Relaxed point defects in ZnGa2O4 (Fd-3m)

Each is one defect in a periodic cell, named by the atoms that it adds and removes. Nearby atoms may have rearranged, and its site needn't be the most stable one. Unless it was free, the lattice is the bulk crystal's, which may come from another functional.

One O vacancy (Ga24O47Zn12), relaxed in HSE06:
83
Lattice="8.3359 4.168 -4.168 -12.5039 -12.5039 0 4.168 12.5039 -8.3359" pbc="T T T"
Zn 5.207 9.376 -11.465
Zn 9.374 13.544 -11.465
Zn 1.218 5.388 -11.285
Ga 0.005 2.099 -10.428
Ga -2.065 4.175 -10.426
Ga 8.329 10.415 -10.418
Ga 6.246 12.511 -10.401
O -1.979 2.186 -10.331
O -0.075 4.089 -10.321
O 4.042 8.21 -10.334
O 6.341 10.522 -10.315
O 8.236 12.4 -10.325
O 4.043 6.337 -8.461
O 2.17 8.21 -8.462
O -6.153 -0.079 -8.411
O -0.102 2.178 -8.439
O -1.989 4.064 -8.436
Ga 2.068 6.235 -8.351
O 8.233 10.513 -8.438
Ga -4.174 -0.008 -8.341
Ga -2.082 2.079 -8.343
Ga -0.005 4.16 -8.342
Ga 4.164 8.333 -8.34
Ga 6.243 10.434 -8.331
O -2.186 0.096 -8.241
O -4.07 1.981 -8.245
O 1.982 4.259 -8.238
O 0.09 6.149 -8.238
O 6.142 8.431 -8.245
O 4.26 10.311 -8.244
Zn -3.128 -3.129 -7.294
Zn 1.042 1.039 -7.296
Zn 5.21 5.208 -7.294
O -6.353 -2.192 -6.353
O -4.07 0.091 -6.354
O -2.198 1.983 -6.354
O 0.095 4.264 -6.354
O 1.982 6.15 -6.366
O 4.259 8.431 -6.362
Ga -2.08 -0.002 -6.256
Ga -4.183 2.067 -6.268
Ga 4.167 2.088 -6.253
Ga 6.246 8.328 -6.257
O -4.271 -4.27 -6.156
O -1.985 -1.985 -6.154
O -0.1 -0.099 -6.152
O 2.182 2.183 -6.153
O 4.068 4.069 -6.155
Ga 2.08 4.166 -6.248
Ga 8.343 6.248 -6.234
O 6.354 6.346 -6.15
Zn -5.214 -1.049 -5.214
Zn -1.046 3.121 -5.21
Zn 3.126 7.289 -5.214
O -6.156 -4.27 -4.271
O -0.101 -1.984 -4.266
O -1.987 -0.099 -4.268
O 4.07 2.184 -4.269
O 2.184 4.069 -4.268
Ga -6.234 -6.256 -4.161
O -4.243 -6.151 -4.243
Ga -4.174 -4.172 -4.174
Ga -2.085 -2.08 -4.169
Ga 0.002 0.002 -4.165
Ga 2.082 2.082 -4.168
Ga 4.171 4.17 -4.166
O -8.233 -6.351 -4.07
O -2.185 -4.068 -4.075
O -4.07 -2.185 -4.07
O 1.984 0.099 -4.063
O 0.098 1.985 -4.065
O 6.154 4.268 -4.07
O -8.231 -8.237 -2.184
O -6.354 -6.349 -2.18
O -4.075 -4.068 -2.185
O -2.182 -2.194 -2.182
O 0.098 0.1 -2.182
O 1.988 1.987 -2.186
Ga -8.336 -6.254 -2.086
Ga -2.099 -4.179 -2.099
Zn -9.377 -9.376 -1.048
Zn -5.216 -5.208 -1.041
Zn -1.039 -1.036 -1.039
